Relaxed crystal structures

NaRu2P2 (I4/mmm), no spin, relaxed in r2SCAN:
{"group": "I4/mmm", "cell": {"a": 4.03, "c": 9.54}, "sites": [["Na", "2a", 0, 0, 0], ["Ru", "4d", 0, 0.5, 0.25], ["P", "4e", 0, 0, 0.369]]}

YRu2Be2 (I4/mmm), no spin, relaxed in r2SCAN:
{"group": "I4/mmm", "cell": {"a": 4.059, "c": 8.975}, "sites": [["Y", "2a", 0, 0, 0], ["Be", "4d", 0, 0.5, 0.25], ["Ru", "4e", 0, 0, 0.3667]]}
